Relaxed point defects in Ca2SnS4 (Pnma)

Each is one defect in a periodic cell, named by the atoms that it adds and removes. Nearby atoms may have rearranged, and its site needn't be the most stable one. Unless it was free, the lattice is the bulk crystal's, which may come from another functional.

One S vacancy (Ca24S47Sn12), relaxed in r2SCAN:
83
Lattice="0 -8.2025 -6.5591 -13.9701 -8.2025 -13.1182 0 -8.2025 -26.2364" pbc="T T T"
Ca -10.922 -22.553 -42.66
S -13.11 -22.56 -41.04
S -7.891 -18.425 -37.783
S -11.592 -20.304 -37.744
S -11.597 -16.565 -37.729
Sn -12.651 -18.447 -36.636
Ca -6.904 -16.517 -35.989
S -5.657 -18.523 -34.584
S -9.332 -16.209 -34.553
S -12.653 -18.444 -34.266
Sn -8.287 -14.357 -33.412
Ca -10.172 -18.473 -32.854
Ca -3.79 -14.362 -32.754
S -1.307 -14.351 -31.326
S -11.607 -16.591 -31.173
S -4.641 -16.597 -31.166
S -4.633 -12.116 -31.164
S -8.29 -14.361 -31.046
Sn -12.648 -18.472 -30.071
Ca -10.779 -14.351 -29.589
Ca -6.997 -16.418 -29.518
Ca -6.99 -12.326 -29.535
Sn -1.334 -14.358 -28.956
S -13.054 -14.351 -27.962
S -9.346 -16.209 -27.892
S -9.335 -12.483 -27.904
S -2.379 -12.489 -27.86
S -6.091 -14.358 -27.816
S -12.67 -18.445 -27.702
Sn -8.283 -14.35 -26.787
Ca -13.943 -16.392 -26.226
Ca -3.823 -14.361 -26.156
Ca -13.943 -12.314 -26.231
Ca -0.022 -12.294 -26.215
Sn -5.701 -10.297 -25.643
S -7.897 -10.277 -24.658
S -11.587 -16.588 -24.593
S -11.591 -12.137 -24.594
S -4.641 -12.145 -24.544
S -0.886 -10.229 -24.508
S -8.28 -14.339 -24.424
Ca -10.693 -14.358 -22.894
Ca -3.199 -10.26 -22.895
Ca -7.032 -12.341 -22.823
S -5.684 -10.233 -21.471
S -13.084 -14.351 -21.397
S -2.327 -12.471 -21.313
S -2.378 -8.024 -21.303
S -6.129 -14.349 -21.157
S -9.327 -12.514 -21.241
Sn -8.299 -14.354 -19.831
Ca -10.154 -10.287 -19.769
Ca -0.02 -8.22 -19.661
Sn -5.712 -10.233 -19.101
S -1.309 -6.155 -18.21
S -7.896 -10.255 -18.067
S -11.61 -12.14 -18.038
S -4.645 -12.116 -18.023
S -0.881 -10.273 -17.958
S -4.648 -8.377 -18.003
Sn -12.653 -10.242 -16.957
Ca -3.168 -10.234 -16.353
Ca -6.903 -12.187 -16.33
Ca -7.025 -8.13 -16.296
Sn -1.286 -6.149 -15.839
S -9.328 -12.507 -14.88
S -5.642 -10.202 -14.907
S -9.313 -7.997 -14.696
S -2.334 -8.021 -14.749
S -12.687 -10.272 -14.585
Ca -10.167 -10.203 -13.248
Ca -3.824 -6.134 -13.117
Sn -5.685 -10.226 -12.542
S -1.321 -6.15 -11.668
S -4.633 -8.362 -11.44
Sn -1.299 -6.147 -9.3
S -2.363 -8.018 -8.204
S -6.089 -6.149 -8.203
S -2.37 -4.286 -8.202
Ca 0.001 -8.196 -6.574
Ca 0 -4.096 -6.573
S -0.883 -2.051 -4.847
Ca -3.165 -2.059 -3.225
